Relaxed surfaces of Li2NiGe2 (P4/mbm)

Miller indices refer to the conventional cell with roughly a = 6.1 Å, c = 3.7 Å. A slab's termination, or an adsorbate's site, needn't be the most stable one. Unless it was free, the lattice is the bulk crystal's, which may come from another functional.

A (001) slab (12 Ge, 12 Li and 6 Ni atoms), relaxed in r2SCAN:
30
Lattice="6.0864 0 0 0 6.0864 0 0 0 26.4306" pbc="T T F"
Li 5.154 2.045 7.446
Li 3.976 5.088 7.446
Ni 6 0.091 9.141
Ge 3.762 0.916 9.138
Ge 1.04 2.152 9.06
Ni 3.13 3.135 9.141
Ge 5.368 3.959 9.138
Ge 2.003 5.195 9.06
Li 5.074 2.034 11.137
Li 4.056 5.077 11.137
Li 1.986 0.981 11.224
Li 1.057 4.024 11.224
Ni 0 0 13.215
Ge 3.923 0.884 13.194
Ge 0.88 2.16 13.236
Ni 3.043 3.043 13.215
Ge 5.207 3.927 13.194
Ge 2.163 5.203 13.236
Li 5.03 2.062 15.207
Li 4.1 5.105 15.207
Li 2.031 1.009 15.294
Li 1.012 4.052 15.294
Ge 0.719 2.128 17.292
Ni 2.957 2.952 17.289
Ge 2.324 5.171 17.292
Ni 0.086 5.995 17.289
Ge 4.084 0.892 17.37
Ge 5.046 3.935 17.37
Li 2.11 0.998 18.985
Li 0.933 4.041 18.985

A (001) slab (12 Ge, 12 Li and 6 Ni atoms), relaxed in r2SCAN with the first 10 atoms held:
30
Lattice="6.0864 0 0 0 6.0864 0 0 0 24.3689" pbc="T T F"
Ni 0 0 11.154
Ge 3.923 0.88 11.154
Ge 0.88 2.164 11.154
Ni 3.043 3.043 11.154
Ge 5.207 3.923 11.154
Ge 2.164 5.207 11.154
Li 2.026 1.018 13.215
Li 5.069 2.026 13.215
Li 1.018 4.061 13.215
Li 4.061 5.069 13.215
Ge 3.95 0.907 7.016
Ge 0.907 2.136 7.016
Ge 5.179 3.95 7.016
Ge 2.136 5.179 7.016
Ni 0 0 7.331
Ni 3.043 3.043 7.331
Li 2.012 1.032 9.167
Li 5.055 2.012 9.167
Li 1.032 4.075 9.167
Li 4.075 5.055 9.167
Ge 3.915 0.872 15.235
Ge 0.872 2.171 15.235
Ge 5.214 3.915 15.235
Ge 2.171 5.214 15.235
Ni 0 0 15.395
Ni 3.043 3.043 15.395
Li 2.016 1.027 17.035
Li 5.059 2.016 17.035
Li 1.027 4.071 17.035
Li 4.071 5.059 17.035

A (101) slab (16 Ge, 16 Li and 8 Ni atoms), relaxed in r2SCAN with the first 15 atoms held:
40
Lattice="6.0864 0 0 0 7.3517 0 0 0 27.222" pbc="T T F"
Li 2.026 4.312 11.58
Ge 5.207 0.522 11.657
Ni 3.043 7.145 12.151
Ge 0.88 6.417 12.644
Li 4.061 2.627 12.721
Li 1.018 1.792 13.287
Ge 3.923 5.354 13.364
Ni 0 4.626 13.858
Li 5.069 0.107 14.428
Ge 2.164 3.898 14.351
Li 2.026 6.625 14.994
Ge 5.207 2.834 15.071
Ni 3.043 2.106 15.565
Ge 0.88 1.378 16.058
Li 4.061 4.94 16.135
Li 4.984 3.65 7.625
Ge 1.541 6.469 7.848
Li 2.171 2.311 8.166
Ge 5.226 6 8.534
Li 5.923 1.031 8.925
Ni 3.094 4.948 8.893
Ge 0.893 4.299 9.298
Li 3.435 0.003 9.602
Ge 3.905 2.934 9.878
Ni 1.025 6.562 10.296
Ni 6.044 2.583 10.705
Ge 1.989 1.502 10.884
Li 5.023 5.111 11.069
Li 1.097 4.098 16.678
Ge 4.004 0.359 16.787
Ni 0.06 6.953 17.322
Li 5.134 2.445 17.846
Ge 2.224 6.261 17.82
Li 2.16 1.614 18.242
Ge 5.295 5.091 18.358
Ni 3.118 4.491 19.083
Li 4.2 7.118 19.37
Ge 1.092 3.533 19.558
Li 1.013 6.09 20.037
Ge 4.897 3.756 20.432
